Relaxed structures: C2/c LaNbO4(22-1) on F-43m AlP(111)A

2 cells of LaNbO4(22-1) on 8 of AlP(111)A, with [102] along [10-1]; the film is strained by +0.1% and −3.5% in the plane and +2.5% along its normal. The learned potential PET-MAD placed the film on the substrate, for up to three pairs of terminations. DFT then relaxed up to 6 Å on each side of the interface, with the rest of the substrate held and the rest of the film rigid, and the same atoms of each slab alone.

The interface (56 Al, 24 La, 24 Nb, 96 O and 56 P atoms), relaxed in r2SCAN+rVV10:
256
Lattice="7.7267 0 0 0 13.383 0 0 0 53.76" pbc="T T F"
Al 1.931 1.122 6.729
Al 5.794 7.813 6.729
P 1.929 5.578 7.457
P 5.793 12.269 7.457
P 0.09 2.179 7.623
P 3.769 2.178 7.627
P 5.795 5.691 7.624
P 3.953 8.87 7.623
P 7.633 8.87 7.627
P 1.931 12.383 7.624
Al 5.792 3.353 8.146
Al 1.929 10.045 8.146
Al 1.93 3.514 8.502
Al 0.144 6.611 8.503
Al 3.718 6.611 8.501
Al 5.793 10.206 8.502
Al 4.007 13.302 8.503
Al 7.582 13.302 8.501
P 5.795 3.346 10.615
P 1.932 10.038 10.615
P 1.932 3.352 10.841
P 0.006 6.688 10.842
P 3.858 6.688 10.841
P 5.796 10.043 10.841
P 3.869 13.38 10.842
P 7.722 13.38 10.841
Al 1.932 1.115 11.565
Al 5.795 1.115 11.565
Al 0 4.461 11.565
Al 3.863 4.461 11.565
Al 1.932 7.807 11.565
Al 5.795 7.807 11.565
Al 0 11.152 11.565
Al 3.863 11.152 11.565
P 1.932 1.115 13.931
P 5.795 1.115 13.931
P 0 4.461 13.931
P 3.863 4.461 13.931
P 1.932 7.807 13.931
P 5.795 7.807 13.931
P 0 11.152 13.931
P 3.863 11.152 13.931
Al 0 2.231 14.719
Al 3.863 2.231 14.719
Al 1.932 5.576 14.719
Al 5.795 5.576 14.719
Al 0 8.922 14.719
Al 3.863 8.922 14.719
Al 1.932 12.268 14.719
Al 5.795 12.268 14.719
P 0 2.231 17.085
P 3.863 2.231 17.085
P 1.932 5.576 17.085
P 5.795 5.576 17.085
P 0 8.922 17.085
P 3.863 8.922 17.085
P 1.932 12.268 17.085
P 5.795 12.268 17.085
Al 0 0 17.874
Al 3.863 0 17.874
Al 1.932 3.346 17.874
Al 5.795 3.346 17.874
Al 0 6.691 17.874
Al 3.863 6.691 17.874
Al 1.932 10.037 17.874
Al 5.795 10.037 17.874
P 0 0 20.24
P 3.863 0 20.24
P 1.932 3.346 20.24
P 5.795 3.346 20.24
P 0 6.691 20.24
P 3.863 6.691 20.24
P 1.932 10.037 20.24
P 5.795 10.037 20.24
Al 1.932 1.115 21.028
Al 5.795 1.115 21.028
Al 0 4.461 21.028
Al 3.863 4.461 21.028
Al 1.932 7.807 21.028
Al 5.795 7.807 21.028
Al 0 11.152 21.028
Al 3.863 11.152 21.028
P 1.946 1.12 23.372
P 5.806 1.118 23.417
P 3.884 4.457 23.411
P 7.719 4.457 23.386
P 1.937 7.808 23.375
P 5.76 7.813 23.421
P 3.868 11.122 23.437
P 7.711 11.151 23.367
Al 0.002 8.918 24.116
Al 0.032 2.229 24.212
Al 3.862 2.225 24.168
Al 1.929 5.579 24.155
Al 5.811 5.592 24.243
Al 1.914 12.27 24.15
Al 5.806 12.272 24.23
Al 3.824 8.887 24.299
P 2.215 5.803 26.428
P 1.614 12.52 26.418
P 0.084 2.138 26.543
P 7.725 8.897 26.483
P 5.711 5.702 26.579
P 5.941 12.388 26.558
P 3.795 2.204 26.715
P 3.698 8.927 26.811
Al 5.909 3.405 26.938
Al 3.767 13.1 26.947
Al 1.808 3.633 27.035
Al 0.113 6.53 27.014
Al 5.727 10.109 26.983
Al 1.82 10.343 27.079
O 5.812 3.248 28.717
O 5.842 9.915 28.745
O 3.648 12.828 28.746
O 1.728 3.938 28.858
O 0.277 6.481 28.911
O 1.569 10.638 28.886
O 3.737 6.312 29.032
Nb 4.015 8.682 29.448
Nb 4.041 2.177 29.457
Nb 2.063 5.75 29.478
Nb 1.931 12.396 29.549
O 0.229 13.145 29.506
La 0.028 2.137 29.604
La 5.784 5.41 29.704
La 7.723 8.855 29.699
La 5.756 12.073 29.726
O 2.388 1.366 29.984
O 2.283 8.052 30.089
O 5.369 1.133 30.196
O 5.474 7.826 30.264
O 3.952 10.262 30.406
O 4.019 3.71 30.455
O 7.381 4.091 31.04
O 7.381 10.779 31.106
O 2.123 5.539 31.304
O 2.282 12.245 31.343
O 7.334 1.53 32.065
O 5.385 5.806 32.122
O 7.374 8.184 32.083
O 5.382 12.521 32.114
O 3.974 1.669 32.58
O 3.992 8.338 32.588
Nb 5.66 0.866 32.738
Nb 5.674 7.535 32.733
La 3.704 4.085 32.817
La 3.727 10.756 32.791
La 1.791 0.697 32.871
Nb 7.548 3.905 32.877
La 1.81 7.38 32.864
Nb 7.566 10.594 32.934
O 1.499 3.092 33.237
O 1.519 9.782 33.26
O 0.184 5.598 33.534
O 0.196 12.303 33.548
O 5.891 3.287 33.554
O 5.899 9.969 33.567
O 3.351 6.006 34.256
O 3.351 12.697 34.256
O 5.929 0.677 34.559
O 5.929 7.369 34.559
O 1.342 1.106 35.262
O 3.364 3.442 35.258
O 1.342 7.798 35.262
O 3.364 10.134 35.258
O 7.724 3.603 35.542
O 7.724 10.295 35.542
Nb 1.68 2.813 35.889
Nb 1.68 9.505 35.889
La 5.521 2.596 36.02
La 7.446 6.017 35.953
La 5.521 9.287 36.02
La 7.446 12.709 35.953
Nb 3.559 5.801 36.086
Nb 3.559 12.492 36.086
O 5.241 5.012 36.429
O 5.241 11.703 36.429
O 3.905 0.814 36.713
O 1.873 5.171 36.715
O 3.905 7.505 36.713
O 1.873 11.863 36.715
O 7.042 1.246 37.415
O 7.042 7.937 37.415
O 1.892 2.609 37.718
O 1.892 9.3 37.718
O 5.032 3.038 38.421
O 7.054 5.374 38.417
O 5.032 9.729 38.421
O 7.054 12.065 38.417
O 3.688 5.535 38.701
O 3.688 12.226 38.701
Nb 5.37 4.744 39.048
Nb 5.37 11.436 39.048
La 3.409 1.257 39.112
La 3.409 7.949 39.112
Nb 7.249 1.041 39.245
La 1.484 4.527 39.178
Nb 7.249 7.732 39.245
La 1.484 11.219 39.178
O 1.205 0.252 39.588
O 1.205 6.943 39.588
O 5.563 0.411 39.874
O 7.595 2.745 39.872
O 5.563 7.103 39.874
O 7.595 9.437 39.872
O 3.005 3.177 40.574
O 3.005 9.869 40.574
O 5.582 4.54 40.877
O 5.582 11.232 40.877
O 3.011 0.601 41.574
O 1.088 4.939 41.591
O 3.011 7.292 41.574
O 1.088 11.631 41.591
O 7.429 0.759 41.843
O 7.429 7.451 41.843
La 7.116 3.189 42.243
Nb 1.367 6.645 42.249
La 7.116 9.881 42.243
Nb 1.367 13.337 42.249
La 5.209 6.493 42.325
La 5.209 13.185 42.325
Nb 3.222 3.002 42.402
Nb 3.222 9.694 42.402
O 4.903 2.217 42.648
O 4.903 8.908 42.648
O 1.541 2.346 43.055
O 3.589 4.713 43.063
O 1.541 9.038 43.055
O 3.589 11.404 43.063
O 6.826 5.168 43.624
O 6.826 11.86 43.624
O 1.662 6.497 44.092
O 1.662 13.188 44.092
O 4.658 0.227 44.671
O 6.82 2.446 44.68
O 4.658 6.919 44.671
O 6.82 9.137 44.68
O 3.36 2.786 44.972
O 3.36 9.478 44.972
La 1.125 1.785 45.404
Nb 5.053 1.942 45.403
La 3.27 5.088 45.364
La 1.125 8.477 45.404
Nb 5.053 8.634 45.403
La 3.27 11.78 45.364
Nb 7.078 5.017 45.468
Nb 7.078 11.709 45.468
O 0.984 4.127 45.898
O 0.984 10.819 45.898
O 5.431 4.31 46.052
O 5.431 11.002 46.052
O 7.422 6.666 46.158
O 7.422 13.357 46.158
O 4.899 1.59 47.099
O 4.899 8.282 47.099

The strained slab of C2/c LaNbO4(22-1) alone (24 La, 24 Nb and 96 O atoms), relaxed in r2SCAN+rVV10:
144
Lattice="7.7267 0 0 0 13.383 0 0 0 33.6" pbc="T T F"
O 3.941 2.254 7.216
O 3.946 8.946 7.216
O 1.539 3.881 8.199
O 1.54 10.57 8.2
O 3.48 6.256 8.278
O 3.479 12.947 8.28
O 0.208 6.413 8.413
O 0.21 13.104 8.413
Nb 3.84 1.927 8.909
La 0.076 2.085 8.934
Nb 1.844 5.54 8.88
Nb 3.84 8.619 8.909
La 0.075 8.776 8.935
Nb 1.845 12.229 8.88
La 5.644 5.492 8.974
La 5.645 12.183 8.974
O 5.552 1.116 9.342
O 5.55 7.808 9.345
O 4.255 3.645 9.643
O 4.253 10.337 9.644
O 2.093 1.383 9.671
O 2.092 8.072 9.669
O 7.273 4.077 10.246
O 7.274 10.768 10.246
O 2.083 5.379 10.729
O 2.082 12.071 10.729
O 7.362 1.518 11.29
O 5.344 5.851 11.301
O 7.362 8.21 11.29
O 5.344 12.542 11.3
O 4.011 1.655 11.703
O 4.011 8.347 11.704
Nb 5.692 0.873 11.967
La 3.712 4.067 12.02
Nb 5.691 7.565 11.967
La 3.712 10.759 12.02
La 1.794 0.68 12.104
Nb 7.552 3.926 12.093
La 1.794 7.371 12.104
Nb 7.552 10.618 12.092
O 1.479 3.107 12.499
O 1.479 9.798 12.499
O 5.913 3.26 12.767
O 0.087 5.631 12.757
O 5.914 9.951 12.767
O 0.087 12.323 12.756
O 3.337 6.015 13.488
O 3.337 12.707 13.488
O 5.915 0.687 13.791
O 5.915 7.378 13.791
O 1.327 1.115 14.494
O 3.35 3.452 14.49
O 1.327 7.807 14.494
O 3.35 10.143 14.49
O 7.71 3.612 14.774
O 7.71 10.304 14.774
Nb 1.666 2.822 15.121
Nb 1.666 9.514 15.121
La 7.431 6.027 15.185
La 7.431 12.718 15.185
La 5.507 2.605 15.252
Nb 3.544 5.81 15.318
La 5.507 9.296 15.252
Nb 3.544 12.502 15.318
O 5.227 5.021 15.661
O 5.227 11.713 15.661
O 3.891 0.823 15.945
O 1.858 5.18 15.947
O 3.891 7.515 15.945
O 1.858 11.872 15.947
O 7.027 1.255 16.646
O 7.027 7.946 16.646
O 1.878 2.618 16.95
O 1.878 9.31 16.95
O 7.04 5.383 17.649
O 7.04 12.075 17.649
O 5.018 3.047 17.653
O 5.018 9.738 17.653
O 3.673 5.544 17.933
O 3.673 12.235 17.933
La 3.395 1.266 18.344
Nb 5.356 4.754 18.28
La 3.395 7.958 18.344
Nb 5.356 11.445 18.28
La 1.47 4.536 18.41
La 1.47 11.228 18.41
Nb 7.234 1.05 18.477
Nb 7.234 7.742 18.477
O 1.19 0.261 18.82
O 1.19 6.952 18.82
O 5.548 0.42 19.106
O 7.581 2.755 19.104
O 5.548 7.112 19.106
O 7.581 9.446 19.104
O 2.99 3.186 19.805
O 2.99 9.878 19.805
O 5.568 4.55 20.109
O 5.568 11.241 20.109
O 2.996 0.61 20.806
O 1.074 4.949 20.823
O 2.996 7.302 20.806
O 1.074 11.64 20.823
O 7.415 0.769 21.075
O 7.415 7.46 21.075
La 7.102 3.199 21.475
Nb 1.353 6.655 21.481
La 7.102 9.89 21.475
Nb 1.353 13.346 21.481
Nb 3.208 3.011 21.634
La 5.195 6.503 21.557
Nb 3.208 9.703 21.634
La 5.195 13.194 21.557
O 4.888 2.226 21.88
O 4.888 8.918 21.88
O 1.527 2.356 22.287
O 3.575 4.722 22.295
O 1.527 9.047 22.287
O 3.575 11.414 22.295
O 6.811 5.178 22.856
O 6.811 11.869 22.856
O 1.647 6.506 23.323
O 1.647 13.197 23.323
O 4.644 0.237 23.903
O 6.806 2.455 23.912
O 4.644 6.928 23.903
O 6.806 9.147 23.912
O 3.346 2.796 24.204
O 3.346 9.487 24.204
La 1.11 1.795 24.636
Nb 5.038 1.952 24.635
La 3.255 5.098 24.596
La 1.11 8.486 24.636
Nb 5.038 8.643 24.635
La 3.255 11.789 24.596
Nb 7.063 5.027 24.7
Nb 7.063 11.718 24.7
O 0.97 4.137 25.13
O 0.97 10.828 25.13
O 5.417 4.319 25.284
O 5.417 11.011 25.284
O 7.407 6.675 25.39
O 7.407 13.366 25.39
O 4.885 1.6 26.331
O 4.885 8.291 26.331

The interface (56 Al, 24 La, 24 Nb, 96 O and 56 P atoms), relaxed in r2SCAN+rVV10:
256
Lattice="7.7267 0 0 0 13.383 0 0 0 56" pbc="T T F"
P 3.901 2.259 7.405
P 7.685 2.257 7.404
P 5.793 5.533 7.403
P 3.822 8.949 7.404
P 0.037 8.951 7.405
P 1.93 12.225 7.403
Al 0.399 0.234 8.397
Al 3.464 0.234 8.397
Al 1.93 2.893 8.397
Al 5.794 3.351 8.364
Al 4.262 6.926 8.397
Al 7.328 6.926 8.397
Al 5.794 9.584 8.397
Al 1.931 10.042 8.364
P 5.795 3.35 10.742
P 1.931 3.374 10.715
P 0.021 6.683 10.717
P 3.843 6.683 10.714
P 1.932 10.041 10.742
P 5.795 10.065 10.715
P 3.884 13.375 10.717
P 7.707 13.375 10.714
Al 1.932 1.119 11.51
Al 5.796 1.139 11.503
Al 3.88 4.456 11.504
Al 7.71 4.455 11.503
Al 1.932 7.83 11.503
Al 5.795 7.811 11.51
Al 0.017 11.147 11.504
Al 3.846 11.146 11.503
P 1.932 1.115 13.876
P 5.795 1.115 13.876
P 0 4.461 13.876
P 3.863 4.461 13.876
P 1.932 7.807 13.876
P 5.795 7.807 13.876
P 0 11.152 13.876
P 3.863 11.152 13.876
Al 0 2.231 14.665
Al 3.863 2.231 14.665
Al 1.932 5.576 14.665
Al 5.795 5.576 14.665
Al 0 8.922 14.665
Al 3.863 8.922 14.665
Al 1.932 12.268 14.665
Al 5.795 12.268 14.665
P 0 2.231 17.031
P 3.863 2.231 17.031
P 1.932 5.576 17.031
P 5.795 5.576 17.031
P 0 8.922 17.031
P 3.863 8.922 17.031
P 1.932 12.268 17.031
P 5.795 12.268 17.031
Al 0 0 17.819
Al 3.863 0 17.819
Al 1.932 3.346 17.819
Al 5.795 3.346 17.819
Al 0 6.691 17.819
Al 3.863 6.691 17.819
Al 1.932 10.037 17.819
Al 5.795 10.037 17.819
P 0 0 20.185
P 3.863 0 20.185
P 1.932 3.346 20.185
P 5.795 3.346 20.185
P 0 6.691 20.185
P 3.863 6.691 20.185
P 1.932 10.037 20.185
P 5.795 10.037 20.185
Al 1.932 1.115 20.974
Al 5.795 1.115 20.974
Al 0 4.461 20.974
Al 3.863 4.461 20.974
Al 1.932 7.807 20.974
Al 5.795 7.807 20.974
Al 0 11.152 20.974
Al 3.863 11.152 20.974
P 0.047 4.43 23.307
P 3.847 4.469 23.309
P 5.791 7.882 23.328
P 1.881 1.123 23.354
P 5.77 1.102 23.363
P 1.915 7.831 23.379
P 3.913 11.111 23.367
P 7.683 11.172 23.36
Al 5.829 5.61 23.862
Al 1.956 12.232 24.013
Al 3.831 2.237 24.089
Al 1.937 5.591 24.132
Al 7.667 2.237 24.202
Al 7.718 8.967 24.215
Al 3.85 8.892 24.278
Al 5.777 12.288 24.289
P 5.881 5.604 26.152
P 1.962 12.045 26.325
P 3.768 2.306 26.439
P 1.964 5.534 26.54
P 7.593 2.279 26.611
P 7.624 9.038 26.647
P 3.892 8.793 26.698
P 5.772 12.305 26.735
Al 0.034 6.764 26.75
Al 3.693 0.085 27.142
Al 5.611 3.552 27.216
Al 0.173 13.374 27.188
Al 4.027 6.452 27.288
Al 1.844 3.307 27.402
Al 1.953 9.92 27.441
Al 5.652 10.08 27.792
P 1.94 13.171 28.761
P 4.669 4.85 29.004
O 1.764 3.235 29.15
O 1.936 9.952 29.213
O 1.677 0.634 30.32
O 1.822 7.444 30.493
O 7.572 11.763 30.512
O 0.147 4.889 30.599
O 6.181 0.922 30.673
O 6.431 7.538 30.776
Nb 2.018 3.302 30.976
Nb 2.146 9.774 31.031
La 6.044 3.33 31.094
La 4.069 6.652 31.147
La 6.143 9.926 31.108
La 3.968 13.362 31.136
Nb 0.043 0.025 31.18
Nb 0.292 6.625 31.187
O 3.617 2.345 31.33
O 3.843 9.028 31.435
O 2.56 11.473 31.725
O 0.528 2.486 31.851
O 2.517 4.892 31.857
O 0.55 9.331 31.948
O 5.682 5.273 32.499
O 5.623 12.012 32.468
O 0.501 6.611 33.047
O 0.434 13.28 32.996
O 5.624 2.644 33.441
O 3.618 0.377 33.483
O 5.678 9.421 33.535
O 3.735 7.036 33.559
O 2.354 2.879 34.018
O 2.39 9.558 33.976
Nb 4.008 2.046 34.24
Nb 4.049 8.738 34.237
La 2.07 11.947 34.249
La 0.132 1.896 34.35
Nb 5.915 5.161 34.343
La 2.096 5.278 34.287
Nb 5.898 11.831 34.313
La 0.15 8.596 34.36
O 7.543 4.289 34.726
O 7.557 11.015 34.734
O 6.15 0.153 34.991
O 4.298 4.466 35.024
O 6.19 6.857 35.023
O 4.269 11.209 35.029
O 1.706 0.528 35.751
O 1.706 7.22 35.751
O 4.283 1.891 36.054
O 4.283 8.583 36.054
O 7.423 2.32 36.758
O 1.719 4.656 36.753
O 7.423 9.011 36.758
O 1.719 11.348 36.753
O 6.079 4.817 37.037
O 6.079 11.508 37.037
La 5.8 0.539 37.448
Nb 0.035 4.027 37.384
La 5.8 7.231 37.448
Nb 0.035 10.718 37.384
La 3.875 3.809 37.515
La 3.875 10.501 37.515
Nb 1.913 0.323 37.581
Nb 1.913 7.014 37.581
O 3.596 6.226 37.924
O 3.596 12.917 37.924
O 2.26 2.027 38.208
O 0.227 6.385 38.21
O 2.26 8.719 38.208
O 0.227 13.076 38.21
O 5.396 2.459 38.91
O 5.396 9.151 38.91
O 0.247 3.823 39.213
O 0.247 10.514 39.213
O 3.387 4.251 39.916
O 5.409 6.588 39.912
O 3.387 10.943 39.916
O 5.409 13.279 39.912
O 2.042 0.057 40.196
O 2.042 6.748 40.196
Nb 3.725 5.958 40.543
Nb 3.725 12.65 40.543
La 1.764 2.471 40.607
La 1.764 9.162 40.607
Nb 5.603 2.255 40.74
La 7.566 5.741 40.674
Nb 5.603 8.946 40.74
La 7.566 12.432 40.674
O 7.286 1.466 41.083
O 7.286 8.157 41.083
O 3.917 1.625 41.369
O 5.95 3.959 41.367
O 3.917 8.316 41.369
O 5.95 10.65 41.367
O 1.359 4.391 42.069
O 1.359 11.082 42.069
O 3.937 5.754 42.372
O 3.937 12.446 42.372
O 1.365 1.815 43.069
O 7.169 6.153 43.086
O 1.365 8.506 43.069
O 7.169 12.845 43.086
O 5.784 1.973 43.338
O 5.784 8.665 43.338
Nb 7.448 1.168 43.745
La 5.47 4.403 43.738
Nb 7.448 7.859 43.745
La 5.47 11.095 43.738
La 3.564 1.016 43.82
La 3.564 7.707 43.82
Nb 1.577 4.216 43.897
Nb 1.577 10.908 43.897
O 3.257 3.431 44.143
O 3.257 10.122 44.143
O 7.622 3.56 44.55
O 1.944 5.927 44.558
O 7.622 10.252 44.55
O 1.944 12.618 44.558
O 5.18 6.382 45.119
O 5.18 13.074 45.119
O 0.016 1.019 45.587
O 0.016 7.71 45.587
O 3.013 1.441 46.166
O 5.175 3.66 46.175
O 3.013 8.133 46.166
O 5.175 10.351 46.175
O 1.715 4 46.468
O 1.715 10.692 46.468
La 7.206 2.999 46.899
Nb 3.407 3.156 46.898
La 1.624 6.302 46.859
La 7.206 9.691 46.899
Nb 3.407 9.848 46.898
La 1.624 12.994 46.859
Nb 5.432 6.231 46.963
Nb 5.432 12.923 46.963
O 7.066 5.341 47.393
O 7.066 12.033 47.393
O 3.786 5.524 47.547
O 3.786 12.215 47.547
O 5.776 1.188 47.653
O 5.776 7.879 47.653
O 3.254 2.804 48.594
O 3.254 9.496 48.594
